Relaxed point defects in PbB2O4 (R3c)

Each is one defect in a periodic cell, named by the atoms that it adds and removes. Nearby atoms may have rearranged, and its site needn't be the most stable one. Unless it was free, the lattice is the bulk crystal's, which may come from another functional.

One O vacancy (B24O47Pb12), relaxed in r2SCAN:
83
Lattice="6.132 -3.5403 8.181 -6.132 -3.5403 8.181 0 0 -24.5429" pbc="T T T"
B 0.137 -1.102 -19.904
O -3.669 -2.474 -17.906
B 0.471 -1.316 -16.791
O -0.906 -1.044 -16.809
O 0.907 -2.568 -16.742
O 4.829 -3.781 -14.753
B -4.674 -3.333 -14.743
O -3.372 -3.081 -14.719
Pb 2.089 -3.444 -14.517
O -0.292 -2.697 -13.786
B -0.13 -1.38 -13.765
O 1.162 -0.834 -13.769
O 1.702 -5.005 -12.73
Pb -2.116 -3.596 -12.477
O -4.755 -3.95 -11.784
B 5.108 -3.306 -11.701
O 3.808 -3.085 -11.684
O 0.794 -1.097 -10.679
O -1.106 -2.513 -10.55
B -0.589 -1.294 -10.617
Pb 1.975 -3.641 -10.411
B -1.192 -6.207 -9.706
O 0.113 -5.715 -9.654
O -2.258 -5.414 -9.739
O -4.814 -3.748 -8.63
B 4.692 -3.294 -8.602
O 3.389 -3.049 -8.546
Pb -2.092 -3.403 -8.347
O -1.092 -0.845 -7.656
O 0.343 -2.721 -7.618
B 0.198 -1.404 -7.647
B -0.852 -5.995 -6.521
O 0.536 -5.816 -6.52
O -1.716 -4.991 -6.476
Pb 2.156 -3.641 -6.297
B -4.727 -3.004 -5.654
O -3.507 -2.487 -5.746
O 4.934 -4.025 -5.57
O 0.869 -2.616 -4.501
B 0.45 -1.356 -4.535
O -0.931 -1.095 -4.53
Pb -1.826 -3.591 -4.324
O 2.229 -5.27 -3.724
B 1.191 -6.094 -3.628
O -0.147 -5.705 -3.545
B -4.723 -3.383 -2.517
O -3.407 -3.227 -2.485
O 4.76 -3.672 -2.435
Pb 2.085 -3.369 -2.271
O -0.408 -2.719 -1.614
B -0.27 -1.399 -1.571
O 1.014 -0.835 -1.552
B 0.866 -5.962 -0.469
O 1.742 -4.964 -0.492
O -0.517 -5.78 -0.427
Pb -2.161 -3.626 -0.246
O 3.587 -2.489 0.391
O -4.867 -4.048 0.512
B 4.806 -3.015 0.453
O -0.895 -2.602 1.63
B -0.457 -1.35 1.599
O 0.919 -1.079 1.555
Pb 1.929 -3.588 1.74
B -1.033 -6.173 2.596
O 0.281 -5.702 2.551
O -2.098 -5.379 2.615
O -4.833 -3.797 3.619
B 4.657 -3.343 3.638
O 3.358 -3.086 3.644
Pb -2.06 -3.342 3.852
O 0.136 -2.431 4.7
O 0.546 -5.814 5.631
B -0.847 -5.914 5.682
O -1.656 -4.861 5.691
Pb 2.03 -3.489 5.88
O 4.783 -4.058 6.629
B -4.892 -3.004 6.661
Pb -1.912 -3.568 7.94
O -0.205 -5.715 8.636
O 2.167 -5.401 8.633
B 1.104 -6.197 8.655
B 0.842 -6.01 11.8
O -0.545 -5.836 11.807
